Relaxed point defects in Rh7Ir3 (C2/m)

Each is one defect in a periodic cell, named by the atoms that it adds and removes. Nearby atoms may have rearranged, and its site needn't be the most stable one. Unless it was free, the lattice is the bulk crystal's, which may come from another functional.

Cu in place of one Rh atom (CuIr18Rh41), relaxed in r2SCAN:
60
Lattice="5.8214 -5.7164 5.2889 11.6429 0 10.5779 -2.1025 0 10.5778" pbc="T T T"
Ir 3.166 -1.902 4.761
Rh 5.828 -5.714 5.295
Rh 4.234 -3.807 6.347
Rh 6.874 -3.807 6.873
Rh 2.665 -1.902 7.407
Ir 5.302 -5.714 7.938
Ir 5.299 -1.906 7.93
Rh 7.941 -5.714 8.459
Rh 7.934 -1.904 8.457
Rh 3.727 -3.805 8.998
Rh 6.365 -3.811 9.521
Ir 8.987 -3.809 10.05
Ir 2.114 -1.906 10.053
Rh 4.773 -1.901 10.582
Ir 7.427 -5.714 11.115
Ir 7.44 -1.91 11.105
Rh 10.05 -5.714 11.634
Rh 3.183 -3.807 11.636
Rh 10.056 -1.904 11.636
Rh 12.686 -5.714 12.15
Rh 5.817 -3.806 12.165
Rh 12.696 -1.904 12.162
Rh 8.486 -3.809 12.696
Rh 1.615 -1.895 12.704
Ir 4.248 -5.714 13.229
Ir 11.121 -3.806 13.219
Ir 4.245 -1.9 13.226
Rh 13.756 -3.808 13.747
Rh 6.889 -5.714 13.756
Rh 6.883 -1.899 13.752
Rh 9.548 -5.714 14.286
Rh 2.677 -3.803 14.286
Rh 9.549 -1.907 14.287
Rh 12.183 -5.714 14.807
Rh 5.315 -3.806 14.815
Rh 12.187 -1.9 14.81
Ir 14.809 -5.714 15.331
Ir 7.935 -3.806 15.342
Rh 10.595 -3.81 15.871
Rh 3.717 -1.9 15.861
Ir 6.392 -5.714 16.408
Ir 13.262 -3.802 16.394
Ir 6.384 -1.906 16.398
Rh 9.013 -5.714 16.927
Rh 9.004 -1.905 16.924
Rh 11.655 -5.714 17.446
Rh 11.639 -1.905 17.454
Rh 14.314 -5.714 17.986
Rh 7.436 -3.817 17.993
Ir 10.067 -3.811 18.515
Rh 12.705 -3.813 19.041
Cu 8.493 -5.715 19.578
Rh 8.499 -1.909 19.575
Rh 11.141 -5.714 20.102
Rh 11.137 -1.906 20.105
Ir 13.755 -5.714 20.625
Rh 9.539 -3.812 21.15
Rh 16.408 -5.714 21.153
Ir 12.205 -3.806 21.687
Rh 13.251 -5.714 23.272

Cu in place of one Ir atom (CuIr17Rh42), relaxed in r2SCAN:
60
Lattice="5.8214 -5.7164 5.2889 11.6429 0 10.5779 -2.1025 0 10.5778" pbc="T T T"
Ir 3.164 -1.909 4.761
Rh 4.238 -3.81 6.348
Rh 6.871 -3.811 6.875
Rh 2.66 -1.905 7.406
Cu 5.3 -5.714 7.935
Ir 5.3 -1.916 7.935
Rh 7.956 -5.714 8.47
Rh 7.939 -1.905 8.464
Rh 3.729 -3.811 8.995
Rh 6.362 -3.809 9.522
Ir 2.118 -1.906 10.046
Ir 8.986 -3.803 10.05
Rh 4.77 -5.714 10.59
Rh 4.772 -1.904 10.579
Ir 7.425 -5.714 11.094
Ir 7.436 -1.909 11.109
Rh 10.055 -5.714 11.634
Rh 3.186 -3.809 11.632
Rh 10.06 -1.902 11.637
Rh 12.691 -5.714 12.168
Rh 5.822 -3.806 12.159
Rh 12.692 -1.901 12.164
Rh 8.482 -3.807 12.695
Rh 1.608 -1.9 12.697
Ir 4.249 -5.714 13.224
Ir 11.121 -3.796 13.224
Ir 4.249 -1.908 13.224
Rh 6.886 -5.714 13.747
Rh 13.761 -3.807 13.753
Rh 6.889 -1.9 13.751
Rh 9.551 -5.714 14.28
Rh 2.676 -3.807 14.289
Rh 9.551 -1.9 14.284
Rh 12.187 -5.714 14.813
Rh 5.312 -3.809 14.816
Rh 12.183 -1.902 14.811
Ir 7.94 -3.806 15.335
Ir 14.817 -5.714 15.353
Rh 3.727 -5.714 15.857
Rh 10.594 -3.808 15.868
Rh 3.725 -1.904 15.868
Ir 6.392 -5.714 16.399
Ir 13.257 -3.803 16.398
Ir 6.38 -1.906 16.402
Rh 9.014 -5.714 16.931
Rh 9.007 -1.902 16.921
Rh 11.643 -1.905 17.448
Rh 11.649 -5.714 17.452
Rh 14.287 -5.714 17.978
Rh 7.43 -3.811 17.986
Ir 10.07 -3.804 18.513
Rh 12.71 -3.811 19.039
Rh 8.492 -5.714 19.574
Rh 8.497 -1.905 19.577
Rh 11.127 -5.714 20.095
Rh 11.133 -1.902 20.105
Ir 13.748 -5.714 20.627
Rh 9.547 -3.808 21.157
Ir 12.201 -3.806 21.691
Rh 13.254 -5.714 23.278

Bi in place of one Rh atom (BiIr18Rh41), relaxed in r2SCAN:
60
Lattice="5.8214 -5.7164 5.2889 11.6429 0 10.5779 -2.1025 0 10.5778" pbc="T T T"
Bi 0 0 0
Ir -0.536 0 2.732
Rh 2.11 0 3.172
Ir 3.156 -1.899 4.758
Rh 5.821 -1.896 5.289
Rh -1.051 0 5.289
Ir 1.604 0 5.816
Rh 4.225 0 6.348
Rh 4.196 -3.768 6.37
Rh 6.893 -3.768 6.906
Rh 6.867 0 6.873
Rh 2.639 -1.887 7.415
Ir 5.288 -1.897 7.935
Rh 7.931 -1.894 8.469
Rh 1.055 0 8.46
Rh 3.723 -3.801 8.998
Rh 3.72 0 9.002
Rh 6.362 -3.802 9.527
Rh 6.325 0 9.519
Ir 8.978 -3.817 10.047
Ir 2.114 -1.914 10.046
Ir 8.896 0 10.024
Rh 11.643 -3.821 10.578
Rh 4.77 -1.91 10.578
Ir 7.426 -1.914 11.11
Ir 0.645 0 11.131
Rh 3.178 -3.802 11.629
Rh 3.216 0 11.637
Rh 10.017 -1.949 11.659
Rh 5.818 -3.801 12.158
Rh 12.714 -1.948 12.195
Rh 5.821 0 12.154
Rh 8.461 -3.829 12.704
Rh 1.609 -1.894 12.687
Rh 8.486 0 12.696
Ir 11.11 -3.819 13.223
Ir 4.252 -1.897 13.221
Rh 6.901 -1.887 13.741
Rh 13.753 -3.822 13.758
Rh 2.648 -3.768 14.25
Rh 9.544 -1.916 14.287
Rh 2.674 0 14.283
Rh 5.345 -3.768 14.786
Rh 12.184 -1.914 14.815
Rh 5.315 0 14.807
Ir 7.935 -3.802 15.335
Ir 7.937 0 15.34
Rh 10.592 -3.807 15.867
Ir 13.248 -3.802 16.399
Ir 6.384 -1.899 16.398
Rh 9 -1.914 16.918
Rh 11.639 -1.916 17.446
Rh 7.431 -3.822 17.976
Rh 7.43 0 17.984
Ir 10.076 0 18.424
Ir 10.073 -3.819 18.51
Rh 12.723 -3.829 19.03
Rh 8.469 -1.948 19.538
Rh 11.166 -1.949 20.075
Ir 12.206 -3.817 21.687

Bi in place of one Ir atom (BiIr17Rh42), relaxed in r2SCAN:
60
Lattice="5.8214 -5.7164 5.2889 11.6429 0 10.5779 -2.1025 0 10.5778" pbc="T T T"
Bi -0.526 0 2.644
Rh 2.189 0 3.187
Ir 3.161 -1.898 4.748
Rh -1.063 0 5.362
Ir 1.604 0 5.813
Rh 4.211 -3.757 6.312
Rh 4.231 0 6.34
Rh 6.909 -3.754 6.845
Rh 6.869 0 6.87
Rh 2.651 -1.894 7.404
Ir 5.296 -1.897 7.933
Ir -1.577 0 7.933
Rh 7.941 -1.894 8.463
Rh 1.053 0 8.455
Rh 3.683 -3.754 9.022
Rh 3.723 0 8.997
Rh 6.36 0 9.527
Rh 6.381 -3.757 9.555
Ir 8.982 -3.819 10.037
Ir 2.097 -1.886 10.054
Ir 8.988 0 10.054
Rh 4.765 -1.894 10.586
Ir 7.431 -1.898 11.119
Ir 0.557 0 11.108
Rh 3.179 -3.804 11.637
Rh 10.033 -1.959 11.601
Rh 3.181 0 11.643
Rh 12.73 -1.963 12.134
Rh 5.818 -3.803 12.163
Rh 5.795 0 12.161
Rh 8.472 -3.823 12.693
Rh 1.609 -1.911 12.694
Rh 8.403 0 12.68
Ir 11.117 -3.819 13.222
Ir 4.245 -1.911 13.222
Rh 13.762 -3.823 13.752
Rh 6.88 -1.911 13.751
Rh 2.672 -3.803 14.282
Rh 9.505 -1.963 14.311
Rh 2.694 0 14.283
Rh 5.31 -3.804 14.808
Rh 12.202 -1.959 14.844
Rh 5.308 0 14.802
Ir 7.919 -3.83 15.343
Ir 7.932 0 15.336
Rh 10.587 -3.822 15.875
Rh 3.724 -1.894 15.859
Ir 13.252 -3.819 16.408
Ir 6.392 -1.886 16.39
Rh 9 -1.913 16.926
Rh 11.639 -1.913 17.452
Rh 7.43 -3.805 17.983
Rh 7.436 0 17.99
Ir 10.066 -3.805 18.511
Rh 12.702 -3.805 19.04
Rh 8.493 -1.913 19.57
Rh 11.132 -1.913 20.097
Rh 9.545 -3.822 21.148
Rh 9.552 0 21.083
Ir 12.213 -3.83 21.679

In in place of one Rh atom (InIr18Rh41), relaxed in r2SCAN:
60
Lattice="5.8214 -5.7164 5.2889 11.6429 0 10.5779 -2.1025 0 10.5778" pbc="T T T"
Ir 3.163 -1.904 4.76
Rh 4.211 -3.782 6.365
Rh 6.891 -3.784 6.898
Rh 2.648 -1.89 7.414
Ir 5.294 -1.901 7.933
Ir 5.291 -5.714 8
Rh 7.933 -5.714 8.459
Rh 7.939 -1.893 8.469
Rh 3.728 -3.803 8.997
Rh 6.368 -3.802 9.525
Ir 8.985 -3.808 10.049
Ir 2.114 -1.908 10.048
Rh 4.775 -5.714 10.579
Rh 4.774 -1.908 10.579
Ir 7.432 -5.714 11.107
Ir 7.434 -1.906 11.11
Rh 10.052 -5.714 11.637
Rh 3.182 -3.802 11.634
Rh 10.033 -1.93 11.655
Rh 12.691 -5.714 12.161
Rh 5.821 -3.803 12.162
Rh 12.712 -1.927 12.186
Rh 8.469 -3.822 12.703
Rh 1.61 -1.894 12.69
Ir 4.258 -5.714 13.158
Ir 11.116 -3.811 13.222
Ir 4.254 -1.901 13.226
Rh 6.901 -1.89 13.744
Rh 6.88 -5.714 13.754
Rh 13.76 -3.818 13.757
Rh 9.548 -5.714 14.293
Rh 2.659 -3.784 14.261
Rh 9.55 -1.909 14.286
Rh 12.16 -5.714 14.81
Rh 5.338 -3.782 14.794
Rh 12.189 -1.91 14.813
Ir 14.744 -5.714 15.316
Ir 7.936 -3.804 15.337
In 3.723 -5.714 15.868
Rh 10.596 -3.804 15.868
Rh 3.723 -1.906 15.868
Ir 6.448 -5.714 16.421
Ir 13.256 -3.805 16.399
Ir 6.386 -1.902 16.399
Rh 9.031 -5.714 16.927
Rh 9.004 -1.91 16.923
Rh 11.643 -5.714 17.444
Rh 11.642 -1.909 17.451
Rh 14.312 -5.714 17.984
Rh 7.432 -3.817 17.979
Ir 10.075 -3.811 18.515
Rh 12.722 -3.822 19.033
Rh 8.499 -5.714 19.575
Rh 8.481 -1.928 19.55
Rh 11.138 -5.714 20.099
Rh 11.159 -1.93 20.083
Ir 13.758 -5.714 20.629
Rh 9.545 -3.806 21.157
Ir 12.207 -3.81 21.688
Rh 13.259 -5.714 23.278

In in place of one Ir atom (InIr17Rh42), relaxed in r2SCAN:
60
Lattice="5.8214 -5.7164 5.2889 11.6429 0 10.5779 -2.1025 0 10.5778" pbc="T T T"
In -0.526 0 2.644
Rh 2.171 0 3.184
Ir 3.157 -1.9 4.749
Rh -1.062 0 5.343
Ir 1.6 0 5.806
Rh 4.219 -3.773 6.323
Rh 4.23 0 6.341
Rh 6.897 -3.771 6.853
Rh 6.867 0 6.874
Rh 2.654 -1.899 7.404
Ir 5.296 -1.908 7.933
Ir -1.577 0 7.933
Rh 7.938 -1.899 8.463
Rh 1.056 0 8.455
Rh 3.695 -3.771 9.014
Rh 3.725 0 8.993
Rh 6.373 -3.773 9.544
Rh 6.361 0 9.526
Ir 8.979 -3.816 10.038
Ir 2.101 -1.891 10.052
Ir 8.992 0 10.061
Rh -2.092 0 10.524
Rh 4.766 -1.899 10.582
Ir 7.434 -1.9 11.117
Ir 0.558 0 11.111
Rh 3.181 -3.808 11.633
Rh 10.04 -1.943 11.612
Rh 3.183 0 11.642
Rh 12.718 -1.946 12.142
Rh 5.818 -3.806 12.159
Rh 5.802 0 12.161
Rh 8.475 -3.817 12.693
Rh 1.606 -1.907 12.694
Rh 8.421 0 12.683
Ir 11.117 -3.808 13.222
Ir 4.245 -1.912 13.222
Rh 13.759 -3.817 13.752
Rh 6.883 -1.907 13.75
Rh 2.671 -3.806 14.285
Rh 9.516 -1.946 14.303
Rh 2.687 0 14.283
Rh 5.308 -3.808 14.811
Rh 12.194 -1.943 14.833
Rh 5.306 0 14.803
Ir 7.923 -3.826 15.341
Ir 7.931 0 15.334
Rh 10.588 -3.817 15.871
Rh 3.723 -1.899 15.863
Ir 13.256 -3.816 16.406
Ir 6.388 -1.891 16.393
Rh 9.002 -1.909 16.922
Rh 11.639 -1.911 17.448
Rh 7.427 -3.809 17.983
Rh 7.433 0 17.99
Ir 10.066 -3.804 18.511
Rh 12.705 -3.809 19.039
Rh 8.493 -1.911 19.574
Rh 11.13 -1.909 20.1
Rh 9.544 -3.817 21.152
Ir 12.209 -3.826 21.682

Ta in place of one Rh atom (Ir18Rh41Ta), relaxed in r2SCAN:
60
Lattice="5.8214 -5.7164 5.2889 11.6429 0 10.5779 -2.1025 0 10.5778" pbc="T T T"
Ir 3.17 -1.902 4.757
Rh 4.236 -3.794 6.347
Rh 6.874 -3.805 6.871
Rh 2.659 -1.904 7.41
Ir 5.306 -5.714 7.929
Ir 5.295 -1.901 7.938
Rh 7.942 -5.714 8.457
Rh 7.914 -1.881 8.472
Rh 3.732 -3.807 8.999
Rh 6.387 -3.833 9.511
Ir 8.991 -3.809 10.046
Ir 2.116 -1.906 10.049
Rh 4.776 -5.714 10.58
Rh 4.782 -1.902 10.58
Ir 7.446 -5.714 11.112
Ir 7.435 -1.908 11.111
Rh 10.056 -5.714 11.637
Rh 3.184 -3.81 11.637
Rh 10.056 -1.918 11.637
Rh 12.683 -5.714 12.157
Rh 5.824 -3.809 12.165
Rh 12.696 -1.907 12.16
Rh 8.48 -3.807 12.699
Rh 1.603 -1.9 12.696
Ir 4.249 -5.714 13.229
Ir 11.116 -3.81 13.227
Ir 4.246 -1.907 13.221
Rh 6.879 -1.882 13.733
Rh 6.888 -5.715 13.753
Rh 13.737 -3.831 13.761
Rh 9.544 -5.714 14.291
Rh 2.669 -3.805 14.285
Rh 9.554 -1.905 14.289
Rh 12.185 -5.714 14.814
Rh 5.32 -3.831 14.83
Rh 12.209 -1.879 14.801
Ir 14.804 -5.714 15.344
Ir 7.937 -3.805 15.338
Rh 17.424 -5.714 15.865
Rh 10.604 -3.81 15.869
Rh 3.727 -1.904 15.865
Ir 6.374 -5.714 16.388
Ir 13.257 -3.803 16.4
Ir 6.381 -1.903 16.395
Ta 9.019 -5.714 16.929
Rh 9.005 -1.903 16.926
Rh 11.655 -5.714 17.458
Rh 11.644 -1.903 17.453
Rh 14.339 -5.714 17.991
Rh 7.424 -3.811 17.985
Ir 10.068 -3.805 18.509
Rh 12.701 -3.829 19.023
Rh 8.504 -5.714 19.574
Rh 8.491 -1.906 19.574
Rh 11.132 -5.714 20.099
Rh 11.143 -1.881 20.119
Ir 13.754 -5.714 20.624
Rh 9.549 -3.807 21.154
Ir 12.203 -3.809 21.684
Rh 13.25 -5.714 23.275

Ta in place of one Ir atom (Ir17Rh42Ta), relaxed in r2SCAN:
60
Lattice="5.8214 -5.7164 5.2889 11.6429 0 10.5779 -2.1025 0 10.5778" pbc="T T T"
Ir -0.526 0 2.642
Rh 2.111 0 3.175
Ir 3.165 -1.909 4.754
Rh -1.042 0 5.298
Ir 1.609 0 5.821
Rh 4.232 -3.806 6.343
Rh 4.219 0 6.341
Rh 6.863 -3.815 6.869
Rh 6.868 0 6.867
Rh 2.653 -1.905 7.408
Ir 5.277 -1.885 7.943
Ir -1.574 0 7.936
Rh 7.927 -1.905 8.459
Rh 1.057 0 8.458
Rh 3.744 -3.836 8.984
Rh 3.72 0 9
Rh 6.365 -3.811 9.52
Rh 6.361 0 9.527
Ir 8.986 -3.808 10.043
Ir 2.114 -1.907 10.05
Ir 8.955 0 10.041
Rh 4.77 -1.908 10.58
Rh -2.1 0 10.574
Ir 7.433 -1.918 11.109
Ta 0.563 0 11.117
Rh 3.181 -3.811 11.639
Rh 10.054 -1.91 11.632
Rh 3.189 0 11.642
Rh 5.812 -3.806 12.165
Rh 12.684 -1.901 12.158
Rh 5.852 0 12.16
Rh 8.475 -3.811 12.697
Rh 1.6 -1.912 12.691
Rh 8.484 0 12.686
Ir 11.098 -3.831 13.232
Ir 4.235 -1.888 13.208
Rh 13.749 -3.811 13.748
Rh 6.884 -1.905 13.747
Rh 2.681 -3.828 14.301
Rh 9.565 -1.88 14.273
Rh 2.667 0 14.285
Rh 5.312 -3.811 14.816
Rh 12.187 -1.906 14.809
Rh 5.309 0 14.804
Ir 7.936 -3.809 15.339
Ir 7.93 0 15.335
Rh 10.591 -3.808 15.869
Rh 3.717 -1.905 15.863
Ir 13.254 -3.798 16.398
Ir 6.38 -1.907 16.394
Rh 9.002 -1.906 16.928
Rh 11.634 -1.91 17.454
Rh 7.421 -3.805 17.98
Rh 7.43 0 17.987
Ir 10.057 -3.829 18.497
Rh 12.706 -3.811 19.036
Rh 8.503 -1.888 19.59
Rh 11.133 -1.905 20.105
Rh 9.539 -3.811 21.152
Ir 12.201 -3.81 21.683

V in place of one Rh atom (Ir18Rh41V), relaxed in r2SCAN:
60
Lattice="5.8214 -5.7164 5.2889 11.6429 0 10.5779 -2.1025 0 10.5778" pbc="T T T"
Ir 3.168 -1.901 4.757
Rh 4.236 -3.795 6.347
Rh 6.876 -3.808 6.87
Rh 2.659 -1.903 7.413
Ir 5.303 -5.714 7.928
Ir 5.295 -1.898 7.939
Rh 7.937 -5.714 8.458
Rh 7.923 -1.889 8.468
Rh 3.731 -3.802 9.002
Rh 6.378 -3.823 9.516
Ir 8.99 -3.811 10.046
Ir 2.13 -1.88 10.068
Rh 4.775 -5.714 10.581
Rh 4.763 -1.877 10.591
Ir 7.444 -5.714 11.113
Ir 7.435 -1.906 11.112
Rh 10.054 -5.714 11.636
Rh 3.184 -3.806 11.637
Rh 10.058 -1.917 11.636
Rh 12.686 -5.714 12.157
Rh 5.82 -3.802 12.166
Rh 12.698 -1.904 12.159
Rh 8.48 -3.809 12.702
Rh 1.62 -1.876 12.685
Ir 4.25 -5.714 13.229
Ir 11.117 -3.814 13.229
Ir 4.231 -1.877 13.199
Rh 6.878 -1.888 13.739
Rh 6.889 -5.714 13.754
Rh 13.745 -3.823 13.757
Rh 9.542 -5.714 14.32
Rh 2.674 -3.8 14.282
Rh 9.552 -1.909 14.291
Rh 12.189 -5.714 14.814
Rh 5.322 -3.823 14.825
Rh 12.2 -1.889 14.805
Ir 14.808 -5.714 15.344
Ir 7.951 -3.83 15.356
Rh 17.441 -5.714 15.865
Rh 10.584 -3.836 15.88
Rh 3.727 -1.903 15.861
Ir 6.41 -5.714 16.397
Ir 13.256 -3.806 16.401
Ir 6.383 -1.908 16.394
V 9.011 -5.715 16.93
Rh 9.005 -1.907 16.926
Rh 11.623 -5.714 17.449
Rh 11.641 -1.91 17.455
Rh 14.326 -5.714 17.99
Rh 7.441 -3.836 17.974
Ir 10.052 -3.836 18.488
Rh 12.7 -3.823 19.029
Rh 8.504 -5.714 19.546
Rh 8.495 -1.912 19.571
Rh 11.132 -5.714 20.098
Rh 11.144 -1.888 20.114
Ir 13.754 -5.714 20.624
Rh 9.548 -3.809 21.15
Ir 12.205 -3.804 21.683
Rh 13.253 -5.714 23.274

V in place of one Ir atom (Ir17Rh42V), relaxed in r2SCAN:
60
Lattice="5.8214 -5.7164 5.2889 11.6429 0 10.5779 -2.1025 0 10.5778" pbc="T T T"
Ir 3.168 -1.904 4.754
Rh 4.238 -3.806 6.344
Rh 6.883 -3.836 6.86
Rh 2.657 -1.901 7.412
Ir 5.298 -5.714 7.931
Ir 5.289 -1.894 7.94
Rh 7.942 -5.714 8.437
Rh 7.934 -1.908 8.459
Rh 3.74 -3.824 8.99
Rh 6.369 -3.811 9.519
Ir 8.989 -3.807 10.043
Ir 2.093 -1.872 10.067
Rh 4.78 -5.714 10.587
Rh 4.772 -1.903 10.582
Ir 7.434 -5.714 11.108
Ir 7.436 -1.915 11.111
Rh 10.047 -5.714 11.632
Rh 3.182 -3.801 11.639
Rh 10.059 -1.906 11.633
Rh 12.704 -1.875 12.149
Rh 12.695 -5.714 12.158
Rh 5.817 -3.806 12.167
Rh 8.479 -3.811 12.701
Rh 1.591 -1.883 12.678
Ir 4.251 -5.714 13.226
Ir 11.111 -3.818 13.229
Ir 4.24 -1.891 13.215
Rh 13.755 -3.803 13.748
Rh 6.877 -5.714 13.773
Rh 6.888 -1.909 13.753
Rh 9.55 -5.714 14.288
Rh 2.685 -3.819 14.297
Rh 9.561 -1.888 14.279
Rh 12.19 -5.714 14.817
Rh 5.324 -3.833 14.832
Rh 12.19 -1.9 14.808
Ir 14.793 -5.714 15.334
Ir 7.915 -3.84 15.357
Rh 3.748 -5.714 15.867
Rh 10.593 -3.809 15.871
Rh 3.724 -1.908 15.865
V 6.424 -5.714 16.395
Ir 13.258 -3.796 16.4
Ir 6.383 -1.91 16.396
Rh 8.985 -5.714 16.93
Rh 9.003 -1.91 16.928
Rh 11.666 -5.714 17.452
Rh 11.638 -1.906 17.456
Rh 14.308 -5.714 17.979
Rh 7.413 -3.829 17.967
Ir 10.061 -3.821 18.503
Rh 12.709 -3.803 19.042
Rh 8.492 -5.714 19.577
Rh 8.507 -1.892 19.586
Rh 11.135 -5.714 20.096
Rh 11.146 -1.878 20.122
Ir 13.755 -5.714 20.626
Rh 9.546 -3.803 21.154
Ir 12.205 -3.802 21.685
Rh 13.256 -5.714 23.276
